Relaxed structures: Fm-3m YN(100) on Fd-3m C(100)

5 cells of YN(100) on 9 of C(100), with [031] along [011]; the film is strained by −2.3% and −2.3% in the plane and +1.1% along its normal. The learned potential PET-MAD placed the film on the substrate, for up to three pairs of terminations. DFT then relaxed up to 6 Å on each side of the interface, with the rest of the substrate held and the rest of the film rigid, and the same atoms of each slab alone.

The interface (144 C, 18 H, 50 N and 50 Y atoms), relaxed in r2SCAN+rVV10:
262
Lattice="7.5494 0 0 0 7.5494 0 0 0 53.76" pbc="T T F"
H 2.271 1.26 7.431
H 4.787 1.26 7.431
H 7.304 1.26 7.431
H 2.271 3.776 7.431
H 4.787 3.776 7.431
H 7.304 3.776 7.431
H 2.271 6.293 7.431
H 4.787 6.293 7.431
H 7.304 6.293 7.431
H 1.154 1.255 8.196
H 3.671 1.255 8.196
H 6.187 1.255 8.196
H 1.154 3.772 8.196
H 3.671 3.772 8.196
H 6.187 3.772 8.196
H 1.154 6.288 8.196
H 3.671 6.288 8.196
H 6.187 6.288 8.196
C 0.148 1.259 8.448
C 2.665 1.259 8.448
C 5.181 1.259 8.448
C 0.148 3.775 8.448
C 2.665 3.775 8.448
C 5.181 3.775 8.448
C 0.148 6.292 8.448
C 2.665 6.292 8.448
C 5.181 6.292 8.448
C 2.511 0.001 9.283
C 5.028 0.001 9.283
C 7.544 0.001 9.283
C 2.511 2.517 9.283
C 5.028 2.517 9.283
C 7.544 2.517 9.283
C 2.511 5.034 9.283
C 5.028 5.034 9.283
C 7.544 5.034 9.283
C 1.256 0 10.182
C 3.773 0 10.182
C 6.289 0 10.182
C 1.256 2.517 10.182
C 3.773 2.517 10.182
C 6.289 2.517 10.182
C 1.256 5.033 10.182
C 3.773 5.033 10.182
C 6.289 5.033 10.182
C 1.259 1.258 11.066
C 3.775 1.258 11.066
C 6.292 1.258 11.066
C 1.259 3.775 11.066
C 3.775 3.775 11.066
C 6.292 3.775 11.066
C 1.259 6.291 11.066
C 3.775 6.291 11.066
C 6.292 6.291 11.066
C 0 1.258 11.954
C 2.516 1.258 11.954
C 5.033 1.258 11.954
C 0 3.774 11.954
C 2.516 3.774 11.954
C 5.033 3.774 11.954
C 0 6.291 11.954
C 2.516 6.291 11.954
C 5.033 6.291 11.954
C 0 0 12.839
C 2.517 0 12.839
C 5.033 0 12.839
C 0 2.517 12.839
C 2.517 2.517 12.839
C 5.033 2.517 12.839
C 0 5.033 12.839
C 2.517 5.033 12.839
C 5.033 5.033 12.839
C 1.258 0 13.729
C 3.775 0 13.729
C 6.291 0 13.729
C 1.258 2.517 13.729
C 3.775 2.517 13.729
C 6.291 2.517 13.729
C 1.258 5.033 13.729
C 3.775 5.033 13.729
C 6.291 5.033 13.729
C 1.258 1.258 14.619
C 3.775 1.258 14.619
C 6.291 1.258 14.619
C 1.258 3.775 14.619
C 3.775 3.775 14.619
C 6.291 3.775 14.619
C 1.258 6.291 14.619
C 3.775 6.291 14.619
C 6.291 6.291 14.619
C 0 1.258 15.509
C 2.517 1.258 15.509
C 5.033 1.258 15.509
C 0 3.775 15.509
C 2.517 3.775 15.509
C 5.033 3.775 15.509
C 0 6.291 15.509
C 2.517 6.291 15.509
C 5.033 6.291 15.509
C 0 0 16.398
C 2.517 0 16.398
C 5.033 0 16.398
C 0 2.517 16.398
C 2.517 2.517 16.398
C 5.033 2.517 16.398
C 0 5.033 16.398
C 2.517 5.033 16.398
C 5.033 5.033 16.398
C 1.258 0 17.288
C 3.775 0 17.288
C 6.291 0 17.288
C 1.258 2.517 17.288
C 3.775 2.517 17.288
C 6.291 2.517 17.288
C 1.258 5.033 17.288
C 3.775 5.033 17.288
C 6.291 5.033 17.288
C 1.246 1.257 18.16
C 3.783 1.258 18.16
C 6.293 1.258 18.21
C 1.246 3.776 18.16
C 3.782 3.776 18.16
C 6.291 3.775 18.21
C 1.249 6.291 18.163
C 3.785 6.291 18.162
C 6.287 6.291 18.212
C 2.515 1.257 18.982
C 2.514 3.777 18.983
C 2.517 6.29 18.988
C 0.008 1.257 19.118
C 5.025 1.256 19.113
C 0.007 3.78 19.117
C 5.023 3.772 19.113
C 0.006 6.289 19.115
C 5.023 6.292 19.12
C 2.517 0 19.814
C 2.515 2.518 19.808
C 2.516 5.032 19.819
C 5.002 0 20.032
C 0.04 2.521 20.02
C 4.994 2.512 20.02
C 0.032 5.036 20.037
C 5.002 5.032 20.027
C 0.03 7.545 20.029
C 1.354 0.001 20.84
C 1.363 2.525 20.83
C 3.672 2.511 20.827
C 1.368 5.03 20.842
C 3.68 5.032 20.843
C 3.667 7.548 20.834
C 6.279 0.024 20.968
C 6.293 2.517 20.961
C 6.302 5.009 20.968
C 1.782 1.262 21.532
C 3.262 3.77 21.538
C 3.24 1.26 21.577
C 1.789 3.77 21.599
C 1.78 6.301 21.575
C 3.25 6.284 21.575
C 6.401 1.269 21.76
C 6.167 3.764 21.762
C 6.284 6.291 21.852
N 6.264 6.29 23.146
Y 1.1 5.438 23.95
Y 2.466 2.515 24.032
Y 3.842 7.124 23.971
Y 7.058 1.082 24.092
Y 5.43 3.935 24.069
N 1.685 0.199 24.307
N 4.717 1.768 24.288
N 0.217 3.251 24.296
N 3.26 4.825 24.313
Y 1.703 0.242 26.592
N 6.98 0.958 26.612
Y 4.722 1.739 26.599
N 2.468 2.511 26.64
Y 0.211 3.288 26.599
N 5.504 4.062 26.616
Y 3.234 4.779 26.592
N 0.915 5.537 26.588
N 4.021 7.036 26.585
Y 6.242 6.284 26.768
N 1.712 0.246 29.094
Y 6.996 1.001 29.094
N 4.731 1.756 29.094
Y 2.467 2.511 29.094
N 0.202 3.266 29.094
Y 5.486 4.021 29.094
N 3.222 4.776 29.094
Y 0.957 5.531 29.094
N 6.241 6.286 29.094
Y 3.977 7.041 29.094
Y 1.712 0.246 31.566
N 6.996 1.001 31.566
Y 4.731 1.756 31.566
N 2.467 2.511 31.566
Y 0.202 3.266 31.566
N 5.486 4.021 31.566
Y 3.222 4.776 31.566
N 0.957 5.531 31.566
Y 6.241 6.286 31.566
N 3.977 7.041 31.566
N 1.712 0.246 34.037
Y 6.996 1.001 34.037
N 4.731 1.756 34.037
Y 2.467 2.511 34.037
N 0.202 3.266 34.037
Y 5.486 4.021 34.037
N 3.222 4.776 34.037
Y 0.957 5.531 34.037
N 6.241 6.286 34.037
Y 3.977 7.041 34.037
Y 1.712 0.246 36.508
N 6.996 1.001 36.508
Y 4.731 1.756 36.508
N 2.467 2.511 36.508
Y 0.202 3.266 36.508
N 5.486 4.021 36.508
Y 3.222 4.776 36.508
N 0.957 5.531 36.508
Y 6.241 6.286 36.508
N 3.977 7.041 36.508
N 1.712 0.246 38.98
Y 6.996 1.001 38.98
N 4.731 1.756 38.98
Y 2.467 2.511 38.98
N 0.202 3.266 38.98
Y 5.486 4.021 38.98
N 3.222 4.776 38.98
Y 0.957 5.531 38.98
N 6.241 6.286 38.98
Y 3.977 7.041 38.98
Y 1.712 0.246 41.451
N 6.996 1.001 41.451
Y 4.731 1.756 41.451
N 2.467 2.511 41.451
Y 0.202 3.266 41.451
N 5.486 4.021 41.451
Y 3.222 4.776 41.451
N 0.957 5.531 41.451
Y 6.241 6.286 41.451
N 3.977 7.041 41.451
N 1.71 0.246 43.942
Y 6.997 0.999 43.928
N 4.73 1.755 43.942
Y 2.468 2.509 43.928
N 0.2 3.265 43.942
Y 5.488 4.019 43.928
N 3.22 4.775 43.942
Y 0.958 5.529 43.928
N 6.24 6.285 43.942
Y 3.978 7.039 43.928
Y 1.711 0.242 46.345
N 6.995 0.997 46.294
Y 4.731 1.752 46.345
N 2.465 2.507 46.294
Y 0.201 3.262 46.345
N 5.485 4.017 46.294
Y 3.221 4.772 46.345
N 0.955 5.527 46.294
Y 6.241 6.282 46.345
N 3.975 7.037 46.294

The strained slab of Fm-3m YN(100) alone (50 N and 50 Y atoms), relaxed in r2SCAN+rVV10:
100
Lattice="7.5494 0 0 0 7.5494 0 0 0 35.84" pbc="T T F"
Y 6.944 0.994 6.846
Y 2.415 2.504 6.845
Y 5.435 4.014 6.846
Y 0.905 5.523 6.845
Y 3.925 7.033 6.846
N 1.658 0.24 6.898
N 4.678 1.749 6.898
N 0.149 3.26 6.898
N 3.169 4.77 6.898
N 6.189 6.279 6.897
N 6.944 0.998 9.25
N 2.415 2.508 9.249
N 5.435 4.018 9.25
N 0.905 5.528 9.249
N 3.925 7.037 9.249
Y 1.66 0.24 9.265
Y 4.68 1.75 9.265
Y 0.151 3.26 9.265
Y 3.17 4.77 9.265
Y 6.19 6.28 9.265
N 1.661 0.243 11.744
Y 6.945 0.998 11.744
N 4.68 1.753 11.744
Y 2.416 2.508 11.744
N 0.151 3.263 11.744
Y 5.435 4.018 11.744
N 3.17 4.773 11.744
Y 0.906 5.528 11.744
N 6.19 6.283 11.744
Y 3.925 7.038 11.744
Y 1.661 0.243 14.215
N 6.945 0.998 14.215
Y 4.68 1.753 14.215
N 2.416 2.508 14.215
Y 0.151 3.263 14.215
N 5.435 4.018 14.215
Y 3.17 4.773 14.215
N 0.906 5.528 14.215
Y 6.19 6.283 14.215
N 3.925 7.038 14.215
N 1.661 0.243 16.686
Y 6.945 0.998 16.686
N 4.68 1.753 16.686
Y 2.416 2.508 16.686
N 0.151 3.263 16.686
Y 5.435 4.018 16.686
N 3.17 4.773 16.686
Y 0.906 5.528 16.686
N 6.19 6.283 16.686
Y 3.925 7.038 16.686
Y 1.661 0.243 19.158
N 6.945 0.998 19.158
Y 4.68 1.753 19.158
N 2.416 2.508 19.158
Y 0.151 3.263 19.158
N 5.435 4.018 19.158
Y 3.17 4.773 19.158
N 0.906 5.528 19.158
Y 6.19 6.283 19.158
N 3.925 7.038 19.158
N 1.661 0.243 21.629
Y 6.945 0.998 21.629
N 4.68 1.753 21.629
Y 2.416 2.508 21.629
N 0.151 3.263 21.629
Y 5.435 4.018 21.629
N 3.17 4.773 21.629
Y 0.906 5.528 21.629
N 6.19 6.283 21.629
Y 3.925 7.038 21.629
Y 1.661 0.243 24.101
N 6.945 0.998 24.101
Y 4.68 1.753 24.101
N 2.416 2.508 24.101
Y 0.151 3.263 24.101
N 5.435 4.018 24.101
Y 3.17 4.773 24.101
N 0.906 5.528 24.101
Y 6.19 6.283 24.101
N 3.925 7.038 24.101
N 1.659 0.242 26.592
Y 6.946 0.996 26.577
N 4.679 1.752 26.592
Y 2.417 2.506 26.577
N 0.149 3.262 26.592
Y 5.436 4.016 26.577
N 3.169 4.772 26.592
Y 0.907 5.526 26.577
N 6.189 6.282 26.592
Y 3.927 7.036 26.577
N 6.944 0.994 28.944
N 2.414 2.504 28.944
N 5.434 4.014 28.944
N 0.904 5.524 28.944
N 3.924 7.034 28.944
Y 1.66 0.239 28.995
Y 4.68 1.749 28.995
Y 0.15 3.259 28.995
Y 3.17 4.769 28.995
Y 6.19 6.279 28.995
